Relaxed structures: P63/mmc Ti(0001) on P-3m1 Ge2Sb2Te5(0001)

9 cells of Ti(0001) on 4 of Ge2Sb2Te5(0001), with [1-210] along [11-20]; the film is strained by −3.5% and −3.5% in the plane and +2.2% along its normal. The learned potential PET-MAD placed the film on the substrate, for up to three pairs of terminations. DFT then relaxed up to 6 Å on each side of the interface, with the rest of the substrate held and the rest of the film rigid, and the same atoms of each slab alone.

The interface (Ge16Sb16Te40Ti45), relaxed in r2SCAN+rVV10:
117
Lattice="8.4865 0 0 -4.2433 7.3495 0 0 0 57.6" pbc="T T F"
Te 2.125 1.227 6.864
Te 6.368 1.227 6.864
Te 0.003 4.902 6.864
Te 4.247 4.902 6.864
Sb 0.006 0.004 8.569
Sb 4.249 0.004 8.569
Sb -2.116 3.679 8.569
Sb 2.127 3.679 8.569
Te 0.002 2.452 10.585
Te 4.245 2.452 10.585
Te -2.12 6.127 10.585
Te 2.124 6.127 10.585
Ge 2.122 1.225 12.245
Ge 6.365 1.225 12.245
Ge 0 4.9 12.245
Ge 4.243 4.9 12.245
Te 0 0 13.964
Te 4.243 0 13.964
Te -2.122 3.675 13.964
Te 2.122 3.675 13.964
Ge 0 2.45 15.683
Ge 4.243 2.45 15.683
Ge -2.122 6.125 15.683
Ge 2.122 6.125 15.683
Te 2.122 1.225 17.342
Te 6.365 1.225 17.342
Te 0 4.9 17.342
Te 4.243 4.9 17.342
Sb 0 0 19.371
Sb 4.243 0 19.371
Sb -2.122 3.675 19.371
Sb 2.122 3.675 19.371
Te 0 2.45 21.074
Te 4.243 2.45 21.074
Te -2.122 6.125 21.074
Te 2.122 6.125 21.074
Te 2.122 1.225 24.184
Te 6.365 1.225 24.184
Te 0 4.9 24.184
Te 4.243 4.9 24.184
Sb 0 0 25.887
Sb 4.243 0 25.887
Sb -2.122 3.675 25.887
Sb 2.122 3.675 25.887
Te 0 2.45 27.916
Te 4.243 2.45 27.916
Te -2.122 6.125 27.916
Te 2.122 6.125 27.916
Ge 2.122 1.225 29.575
Ge 6.365 1.225 29.575
Ge 0 4.9 29.575
Ge 4.243 4.9 29.575
Te 0 0 31.294
Te 4.243 0 31.294
Te -2.122 3.675 31.294
Te 2.122 3.675 31.294
Ge 0 2.45 33.013
Ge 4.243 2.45 33.013
Ge -2.122 6.125 33.013
Ge 2.122 6.125 33.013
Te 2.174 1.259 34.535
Te 6.369 1.232 34.727
Te 0.02 4.86 34.682
Te 4.25 4.859 34.751
Sb -2.092 3.688 36.175
Sb 3.181 0.106 37.148
Sb 1.706 2.609 37.183
Sb 0.281 0.143 37.314
Te 1.976 6.451 39.615
Te 0.011 2.961 39.803
Te 4.711 3.414 39.861
Te -1.929 6.656 39.907
Ti -0.107 0.342 41.35
Ti -0.032 5.292 41.746
Ti 2.829 5.126 41.84
Ti 5.495 0.411 41.885
Ti 6.843 2.718 41.979
Ti -3.003 5.226 41.998
Ti 1.329 2.744 42.15
Ti 4.013 2.714 42.237
Ti 2.676 0.45 42.27
Ti 2.754 6.872 44.043
Ti -1.472 4.422 44.139
Ti -0.155 1.863 44.162
Ti 1.304 4.475 44.23
Ti -0.081 6.821 44.249
Ti -3.055 6.87 44.22
Ti 5.506 1.919 44.347
Ti 4.115 4.409 44.351
Ti 2.668 1.984 44.51
Ti -0.15 0.325 46.683
Ti 2.679 0.325 46.683
Ti 5.507 0.325 46.683
Ti -1.565 2.775 46.683
Ti 1.264 2.775 46.683
Ti 4.093 2.775 46.683
Ti -2.979 5.225 46.683
Ti -0.15 5.225 46.683
Ti 2.679 5.225 46.683
Ti -0.149 1.956 49.082
Ti 2.679 1.956 49.082
Ti 5.508 1.956 49.082
Ti -1.564 4.406 49.082
Ti 1.265 4.406 49.082
Ti 4.094 4.406 49.082
Ti -2.978 6.855 49.082
Ti -0.149 6.855 49.082
Ti 2.679 6.855 49.082
Ti -0.154 0.317 51.303
Ti 2.675 0.317 51.303
Ti 5.504 0.317 51.303
Ti -1.568 2.767 51.303
Ti 1.261 2.767 51.303
Ti 4.09 2.767 51.303
Ti -2.982 5.217 51.303
Ti -0.154 5.217 51.303
Ti 2.675 5.217 51.303

The strained slab of P63/mmc Ti(0001) alone (Ti45), relaxed in r2SCAN+rVV10:
45
Lattice="8.4865 0 0 -4.2433 7.3495 0 0 0 22.4" pbc="T T F"
Ti 2.585 0.342 6.554
Ti 5.414 0.342 6.554
Ti 8.243 0.342 6.554
Ti 1.171 2.792 6.554
Ti 4 2.792 6.554
Ti 6.828 2.792 6.554
Ti -0.244 5.241 6.554
Ti 2.585 5.241 6.554
Ti 5.414 5.241 6.554
Ti -0.25 1.979 8.769
Ti 2.579 1.979 8.769
Ti 5.408 1.979 8.769
Ti -1.664 4.429 8.769
Ti 1.165 4.429 8.769
Ti 3.994 4.429 8.769
Ti -3.078 6.878 8.769
Ti -0.25 6.878 8.769
Ti 2.579 6.878 8.769
Ti 2.567 0.354 11.196
Ti 5.395 0.354 11.196
Ti 8.224 0.354 11.196
Ti 1.152 2.804 11.196
Ti 3.981 2.804 11.196
Ti 6.81 2.804 11.196
Ti -0.262 5.253 11.196
Ti 2.567 5.253 11.196
Ti 5.395 5.253 11.196
Ti -0.261 1.984 13.595
Ti 2.567 1.984 13.595
Ti 5.396 1.984 13.595
Ti -1.676 4.434 13.595
Ti 1.153 4.434 13.595
Ti 3.982 4.434 13.595
Ti -3.09 6.884 13.595
Ti -0.261 6.884 13.595
Ti 2.567 6.884 13.595
Ti 2.563 0.346 15.816
Ti 5.392 0.346 15.816
Ti 8.221 0.346 15.816
Ti 1.149 2.796 15.816
Ti 3.978 2.796 15.816
Ti 6.807 2.796 15.816
Ti -0.265 5.246 15.816
Ti 2.563 5.246 15.816
Ti 5.392 5.246 15.816
